Relaxed structures: Zr4NbNi5Sn5

In Zr4NbNi5Sn5, one Sn atom in 15 (site 5 of 5) was replaced by Al, Ge or Cd. All runs used one cell of 45 atoms, in which the atoms and the lattice relaxed.

Zr4NbNi5Sn5 (R3m), relaxed in r2SCAN:
{"group": "R3m", "cell": {"a": 4.3, "c": 52.713}, "sites": [["Nb", "3a", 0, 0, 0.7994], ["Ni", "3a", 0, 0, 0.1486], ["Ni", "3a", 0, 0, 0.3504], ["Ni", "3a", 0, 0, 0.549], ["Ni", "3a", 0, 0, 0.7513], ["Ni", "3a", 0, 0, 0.9498], ["Sn", "3a", 0, 0, 0.1004], ["Sn", "3a", 0, 0, 0.3], ["Sn", "3a", 0, 0, 0.4986], ["Sn", "3a", 0, 0, 0.7005], ["Sn", "3a", 0, 0, 0.8995], ["Zr", "3a", 0, 0, 0.0001], ["Zr", "3a", 0, 0, 0.1993], ["Zr", "3a", 0, 0, 0.4004], ["Zr", "3a", 0, 0, 0.5996]]}

Zr4NbNi5Sn5 (R3m), relaxed in PBEsol:
{"group": "R3m", "cell": {"a": 4.27, "c": 52.342}, "sites": [["Nb", "3a", 0, 0, 0.7995], ["Ni", "3a", 0, 0, 0.1487], ["Ni", "3a", 0, 0, 0.3504], ["Ni", "3a", 0, 0, 0.549], ["Ni", "3a", 0, 0, 0.7512], ["Ni", "3a", 0, 0, 0.9498], ["Sn", "3a", 0, 0, 0.1004], ["Sn", "3a", 0, 0, 0.3], ["Sn", "3a", 0, 0, 0.4986], ["Sn", "3a", 0, 0, 0.7004], ["Sn", "3a", 0, 0, 0.8995], ["Zr", "3a", 0, 0, 0.0001], ["Zr", "3a", 0, 0, 0.1993], ["Zr", "3a", 0, 0, 0.4003], ["Zr", "3a", 0, 0, 0.5996]]}

Zr4NbNi5Sn5 (R3m), relaxed in HSE06:
{"group": "R3m", "cell": {"a": 4.286, "c": 52.544}, "sites": [["Nb", "3a", 0, 0, 0.2006], ["Ni", "3a", 0, 0, 0.0502], ["Ni", "3a", 0, 0, 0.2487], ["Ni", "3a", 0, 0, 0.451], ["Ni", "3a", 0, 0, 0.6496], ["Ni", "3a", 0, 0, 0.8513], ["Sn", "3a", 0, 0, 0.1005], ["Sn", "3a", 0, 0, 0.2995], ["Sn", "3a", 0, 0, 0.5015], ["Sn", "3a", 0, 0, 0.7], ["Sn", "3a", 0, 0, 0.8995], ["Zr", "3a", 0, 0, 0.4005], ["Zr", "3a", 0, 0, 0.5996], ["Zr", "3a", 0, 0, 0.8007], ["Zr", "3a", 0, 0, 0.9999]]}

Al substituting for Sn (site 5 of 5) in Zr4NbNi5Sn5 (R3m), 1 in 15, relaxed in r2SCAN:
45
Lattice="6.4385 -3.7173 0.0001 6.4385 3.7173 0 -2.1461 1.239 17.545" pbc="T T T"
Zr 0 0 0.019
Zr 4.292 0 0.015
Zr 8.585 0 0.015
Sn 4.283 -2.473 1.779
Sn 2.155 1.244 1.779
Sn 6.439 1.229 1.779
Ni 4.292 0 2.648
Ni 8.585 0 2.648
Ni 0 0 2.693
Zr 6.438 -1.279 3.564
Zr 2.111 -1.219 3.564
Zr 4.327 2.498 3.564
Al 0 0 5.281
Sn 4.292 0 5.286
Sn 8.585 0 5.286
Ni 6.438 -1.285 6.172
Ni 2.107 -1.216 6.172
Ni 4.332 2.501 6.172
Zr 4.338 -2.504 7.002
Zr 2.101 1.213 7.001
Zr 6.439 1.291 7.002
Sn 2.161 -1.248 8.818
Sn 6.439 -1.222 8.818
Sn 4.277 2.47 8.818
Ni 4.301 -2.483 9.719
Ni 2.138 1.234 9.719
Ni 6.439 1.249 9.719
Nb 0 0 10.54
Nb 4.292 0 10.551
Nb 8.585 0 10.551
Sn 4.293 -2.479 12.258
Sn 2.146 1.239 12.258
Sn 6.439 1.24 12.258
Ni 0 0 13.082
Ni 4.292 0 13.085
Ni 8.585 0 13.085
Zr 2.146 -1.239 14.026
Zr 6.439 -1.239 14.026
Zr 4.293 2.478 14.026
Sn 0 0 15.776
Sn 4.292 0 15.777
Sn 8.585 0 15.777
Ni 2.148 -1.24 16.65
Ni 6.437 -1.24 16.65
Ni 4.293 2.48 16.65

Al substituting for Sn (site 5 of 5) in Zr4NbNi5Sn5 (R3m), 1 in 15, relaxed in PBEsol:
45
Lattice="6.3934 -3.6913 0 6.3934 3.6913 0 -2.1311 1.2304 17.4225" pbc="T T T"
Zr 0 0 0.019
Zr 4.262 0 0.016
Zr 8.525 0 0.016
Sn 4.254 -2.456 1.767
Sn 2.139 1.235 1.767
Sn 6.393 1.221 1.767
Ni 4.262 0 2.631
Ni 8.525 0 2.631
Ni 0 0 2.673
Zr 6.393 -1.266 3.538
Zr 2.1 -1.212 3.538
Zr 4.293 2.479 3.538
Al 0 0 5.245
Sn 4.262 0 5.25
Sn 8.525 0 5.25
Ni 6.393 -1.273 6.13
Ni 2.094 -1.209 6.13
Ni 4.299 2.482 6.13
Zr 4.303 -2.485 6.957
Zr 2.09 1.207 6.957
Zr 6.393 1.278 6.957
Sn 2.145 -1.239 8.754
Sn 6.393 -1.214 8.754
Sn 4.248 2.453 8.754
Ni 4.27 -2.465 9.645
Ni 2.123 1.226 9.645
Ni 6.393 1.24 9.645
Nb 0 0 10.462
Nb 4.262 0 10.473
Nb 8.525 0 10.473
Sn 4.263 -2.461 12.173
Sn 2.131 1.23 12.173
Sn 6.394 1.231 12.173
Ni 0 0 12.994
Ni 4.262 0 12.997
Ni 8.525 0 12.997
Zr 2.131 -1.23 13.928
Zr 6.394 -1.231 13.928
Zr 4.263 2.461 13.928
Sn 0 0 15.666
Sn 4.262 0 15.667
Sn 8.525 0 15.667
Ni 2.132 -1.231 16.536
Ni 6.392 -1.231 16.536
Ni 4.262 2.462 16.536

Al substituting for Sn (site 5 of 5) in Zr4NbNi5Sn5 (R3m), 1 in 15, relaxed in HSE06:
45
Lattice="6.4165 -3.7046 0.0002 6.4166 3.7047 0.0001 -2.1385 1.2347 17.4891" pbc="T T T"
Zr 0 0 0.019
Zr 4.278 0 0.015
Zr 8.555 0 0.015
Sn 4.268 -2.464 1.772
Sn 2.148 1.24 1.772
Sn 6.417 1.224 1.772
Ni 4.278 0 2.641
Ni 8.555 0 2.641
Ni 0 0 2.682
Zr 6.417 -1.275 3.554
Zr 2.104 -1.215 3.554
Zr 4.312 2.49 3.554
Al 0 0 5.265
Sn 4.278 0 5.27
Sn 8.555 0 5.27
Ni 6.417 -1.276 6.157
Ni 2.103 -1.214 6.157
Ni 4.313 2.49 6.157
Zr 4.324 -2.496 6.98
Zr 2.093 1.208 6.98
Zr 6.417 1.288 6.98
Sn 2.154 -1.243 8.796
Sn 6.417 -1.218 8.796
Sn 4.263 2.461 8.796
Ni 4.286 -2.475 9.685
Ni 2.131 1.23 9.685
Ni 6.417 1.245 9.685
Nb 0 0 10.509
Nb 4.278 0 10.52
Nb 8.556 0 10.52
Sn 4.278 -2.47 12.213
Sn 2.139 1.235 12.213
Sn 6.417 1.235 12.213
Ni 0 0 13.039
Ni 4.278 0 13.043
Ni 8.556 0 13.044
Zr 2.138 -1.235 13.98
Zr 6.417 -1.236 13.98
Zr 4.279 2.47 13.98
Sn 0 0 15.724
Sn 4.278 -0.001 15.724
Sn 8.556 0 15.725
Ni 2.14 -1.236 16.597
Ni 6.416 -1.236 16.597
Ni 4.278 2.471 16.597

Ge substituting for Sn (site 5 of 5) in Zr4NbNi5Sn5 (R3m), 1 in 15, relaxed in r2SCAN:
45
Lattice="6.4338 -3.7145 0.0001 6.4339 3.7147 0 -2.1444 1.2381 17.5245" pbc="T T T"
Zr 0 0 0.026
Zr 4.289 0 0.007
Zr 8.578 0 0.007
Sn 4.275 -2.468 1.777
Sn 2.159 1.246 1.777
Sn 6.434 1.222 1.777
Ni 0 0 2.706
Ni 4.289 0 2.656
Ni 8.578 0 2.656
Zr 6.434 -1.283 3.561
Zr 2.106 -1.216 3.561
Zr 4.328 2.499 3.561
Ge 0 0 5.287
Sn 4.289 0 5.278
Sn 8.578 0 5.278
Ni 6.434 -1.292 6.16
Ni 2.098 -1.211 6.16
Ni 4.336 2.503 6.16
Zr 4.321 -2.495 7.004
Zr 2.113 1.22 7.004
Zr 6.434 1.275 7.004
Sn 2.154 -1.244 8.816
Sn 6.434 -1.227 8.816
Sn 4.28 2.471 8.816
Ni 4.294 -2.479 9.691
Ni 2.14 1.235 9.691
Ni 6.434 1.244 9.691
Nb 0 0 10.526
Nb 4.289 0 10.533
Nb 8.579 0 10.533
Sn 4.29 -2.477 12.236
Sn 2.144 1.238 12.236
Sn 6.434 1.239 12.236
Ni 0 0 13.07
Ni 4.289 0 13.072
Ni 8.579 0 13.072
Zr 2.144 -1.238 14.003
Zr 6.435 -1.238 14.003
Zr 4.289 2.475 14.003
Sn -0.002 0.001 15.755
Sn 4.289 -0.002 15.755
Sn 8.581 0.001 15.755
Ni 2.147 -1.239 16.639
Ni 6.432 -1.24 16.639
Ni 4.29 2.479 16.639

Ge substituting for Sn (site 5 of 5) in Zr4NbNi5Sn5 (R3m), 1 in 15, relaxed in PBEsol:
45
Lattice="6.3887 -3.6885 0.0001 6.3888 3.6887 0.0001 -2.1293 1.2294 17.4028" pbc="T T T"
Zr 0 0 0.027
Zr 4.259 0 0.008
Zr 8.518 0 0.009
Sn 4.246 -2.452 1.764
Sn 2.142 1.237 1.764
Sn 6.389 1.215 1.764
Ni 4.259 0 2.638
Ni 8.518 0 2.638
Ni 0 0 2.69
Zr 6.389 -1.272 3.536
Zr 2.093 -1.208 3.536
Zr 4.296 2.48 3.536
Ge 0 0 5.249
Sn 4.259 0 5.243
Sn 8.518 0 5.243
Ni 6.389 -1.283 6.117
Ni 2.083 -1.203 6.117
Ni 4.306 2.486 6.117
Zr 4.289 -2.476 6.956
Zr 2.1 1.212 6.956
Zr 6.389 1.264 6.956
Sn 2.139 -1.235 8.751
Sn 6.389 -1.218 8.751
Sn 4.25 2.454 8.751
Ni 4.264 -2.462 9.62
Ni 2.125 1.227 9.619
Ni 6.389 1.235 9.619
Nb 0 0 10.448
Nb 4.259 0 10.455
Nb 8.518 0 10.455
Sn 4.26 -2.46 12.152
Sn 2.129 1.229 12.152
Sn 6.389 1.23 12.152
Ni 0 0 12.982
Ni 4.259 0 12.984
Ni 8.519 0 12.984
Zr 2.129 -1.229 13.909
Zr 6.39 -1.229 13.909
Zr 4.259 2.458 13.909
Sn -0.002 0.001 15.646
Sn 4.259 -0.002 15.647
Sn 8.52 0.001 15.647
Ni 2.132 -1.231 16.525
Ni 6.387 -1.231 16.525
Ni 4.26 2.461 16.525

Ge substituting for Sn (site 5 of 5) in Zr4NbNi5Sn5 (R3m), 1 in 15, relaxed in HSE06:
45
Lattice="6.4118 -3.7019 0.0001 6.412 3.7022 0 -2.1371 1.2338 17.4683" pbc="T T T"
Zr 0 0 0.023
Zr 4.275 0 0.005
Zr 8.549 0 0.005
Sn 4.261 -2.46 1.769
Sn 2.151 1.242 1.769
Sn 6.412 1.218 1.769
Ni 4.275 0 2.647
Ni 8.549 0 2.647
Ni 0 0 2.697
Zr 6.412 -1.279 3.551
Zr 2.099 -1.212 3.551
Zr 4.313 2.49 3.551
Ge 0 0 5.27
Sn 4.275 0 5.262
Sn 8.549 0 5.262
Ni 6.412 -1.287 6.143
Ni 2.091 -1.207 6.143
Ni 4.321 2.495 6.143
Zr 4.307 -2.487 6.986
Zr 2.105 1.215 6.986
Zr 6.412 1.271 6.986
Sn 2.147 -1.239 8.793
Sn 6.412 -1.223 8.794
Sn 4.265 2.463 8.793
Ni 4.279 -2.471 9.658
Ni 2.133 1.231 9.657
Ni 6.412 1.24 9.657
Nb 0 0 10.494
Nb 4.275 0 10.501
Nb 8.549 0 10.501
Sn 4.276 -2.468 12.192
Sn 2.137 1.233 12.192
Sn 6.412 1.235 12.192
Ni 0 0 13.03
Ni 4.275 0 13.032
Ni 8.55 0 13.032
Zr 2.137 -1.234 13.955
Zr 6.413 -1.234 13.955
Zr 4.275 2.467 13.955
Sn -0.002 0.001 15.702
Sn 4.275 -0.002 15.702
Sn 8.551 0.001 15.702
Ni 2.139 -1.235 16.585
Ni 6.41 -1.235 16.586
Ni 4.275 2.47 16.585

Cd substituting for Sn (site 5 of 5) in Zr4NbNi5Sn5 (R3m), 1 in 15, relaxed in r2SCAN:
45
Lattice="6.4495 -3.7236 0 6.4495 3.7236 0 -2.1499 1.2413 17.5782" pbc="T T T"
Zr 0 0 0.003
Zr 4.3 0 0.02
Zr 8.599 0 0.02
Sn 4.293 -2.479 1.778
Sn 2.156 1.245 1.778
Sn 6.45 1.234 1.778
Ni 0 0 2.582
Ni 4.3 0 2.646
Ni 8.599 0 2.645
Zr 6.45 -1.266 3.567
Zr 2.128 -1.229 3.567
Zr 4.321 2.495 3.567
Cd 0 0 5.275
Sn 4.3 0 5.3
Sn 8.599 0 5.3
Ni 2.197 -1.269 6.227
Ni 6.45 -1.186 6.227
Ni 4.252 2.455 6.227
Zr 4.354 -2.514 7.013
Zr 2.096 1.21 7.013
Zr 6.449 1.304 7.013
Sn 2.173 -1.255 8.834
Sn 6.449 -1.215 8.834
Sn 4.277 2.469 8.834
Ni 4.312 -2.49 9.761
Ni 2.137 1.234 9.762
Ni 6.45 1.256 9.762
Nb 0 0 10.561
Nb 4.3 0 10.575
Nb 8.599 0 10.575
Sn 4.3 -2.483 12.289
Sn 2.149 1.241 12.29
Sn 6.449 1.242 12.29
Ni 0 0 13.095
Ni 4.3 0 13.1
Ni 8.599 0 13.1
Zr 2.15 -1.241 14.06
Zr 6.449 -1.242 14.06
Zr 4.3 2.483 14.06
Sn 0.001 -0.001 15.805
Sn 4.3 0.001 15.806
Sn 8.598 -0.001 15.806
Ni 2.147 -1.239 16.664
Ni 6.452 -1.24 16.664
Ni 4.3 2.479 16.664

Cd substituting for Sn (site 5 of 5) in Zr4NbNi5Sn5 (R3m), 1 in 15, relaxed in PBEsol:
45
Lattice="6.4042 -3.6975 -0.0001 6.4042 3.6974 0 -2.1348 1.2326 17.4514" pbc="T T T"
Zr 0 0 0.005
Zr 4.269 0 0.019
Zr 8.539 0 0.019
Sn 4.262 -2.461 1.765
Sn 2.142 1.237 1.765
Sn 6.404 1.224 1.765
Ni 0 0 2.569
Ni 4.269 0 2.629
Ni 8.539 0 2.629
Zr 6.404 -1.255 3.54
Zr 2.115 -1.221 3.54
Zr 4.289 2.476 3.54
Cd 0 0 5.241
Sn 4.269 0 5.261
Sn 8.539 0 5.261
Ni 2.18 -1.259 6.181
Ni 6.404 -1.18 6.181
Ni 4.224 2.439 6.181
Zr 4.319 -2.494 6.969
Zr 2.085 1.204 6.969
Zr 6.404 1.29 6.969
Sn 2.156 -1.245 8.77
Sn 6.404 -1.208 8.77
Sn 4.248 2.453 8.77
Ni 4.282 -2.472 9.683
Ni 2.123 1.225 9.683
Ni 6.404 1.246 9.683
Nb 0 0 10.479
Nb 4.269 0 10.492
Nb 8.539 0 10.492
Sn 4.27 -2.465 12.2
Sn 2.134 1.232 12.201
Sn 6.404 1.233 12.201
Ni 0 0 13.005
Ni 4.269 0 13.01
Ni 8.539 0 13.01
Zr 2.135 -1.233 13.957
Zr 6.404 -1.233 13.957
Zr 4.27 2.466 13.957
Sn 0.001 0 15.691
Sn 4.269 0.001 15.692
Sn 8.538 0 15.692
Ni 2.132 -1.231 16.548
Ni 6.406 -1.231 16.548
Ni 4.269 2.462 16.548

Cd substituting for Sn (site 5 of 5) in Zr4NbNi5Sn5 (R3m), 1 in 15, relaxed in HSE06:
45
Lattice="6.4284 -3.7114 -0.0001 6.4284 3.7114 0 -2.143 1.2372 17.5231" pbc="T T T"
Zr 0 0 0.004
Zr 4.286 0 0.02
Zr 8.571 0 0.02
Sn 4.279 -2.471 1.77
Sn 2.149 1.241 1.77
Sn 6.428 1.23 1.77
Ni 0 0 2.571
Ni 4.286 0 2.637
Ni 8.571 0 2.637
Zr 6.428 -1.259 3.555
Zr 2.124 -1.226 3.555
Zr 4.304 2.485 3.555
Cd 0 0 5.259
Sn 4.286 0 5.284
Sn 8.571 0 5.284
Ni 2.193 -1.266 6.212
Ni 6.428 -1.179 6.212
Ni 4.236 2.445 6.212
Zr 4.338 -2.505 6.993
Zr 2.09 1.207 6.993
Zr 6.428 1.297 6.993
Sn 2.165 -1.25 8.814
Sn 6.428 -1.212 8.814
Sn 4.264 2.462 8.814
Ni 4.298 -2.482 9.728
Ni 2.13 1.23 9.728
Ni 6.428 1.252 9.728
Nb 0 0 10.531
Nb 4.285 0 10.544
Nb 8.571 0 10.544
Sn 4.285 -2.474 12.245
Sn 2.143 1.237 12.246
Sn 6.428 1.237 12.246
Ni 0 0 13.052
Ni 4.285 0 13.058
Ni 8.571 0 13.058
Zr 2.142 -1.237 14.015
Zr 6.428 -1.238 14.015
Zr 4.286 2.475 14.015
Sn 0.001 0 15.753
Sn 4.285 0.001 15.753
Sn 8.57 -0.001 15.753
Ni 2.14 -1.235 16.612
Ni 6.431 -1.236 16.612
Ni 4.286 2.471 16.612
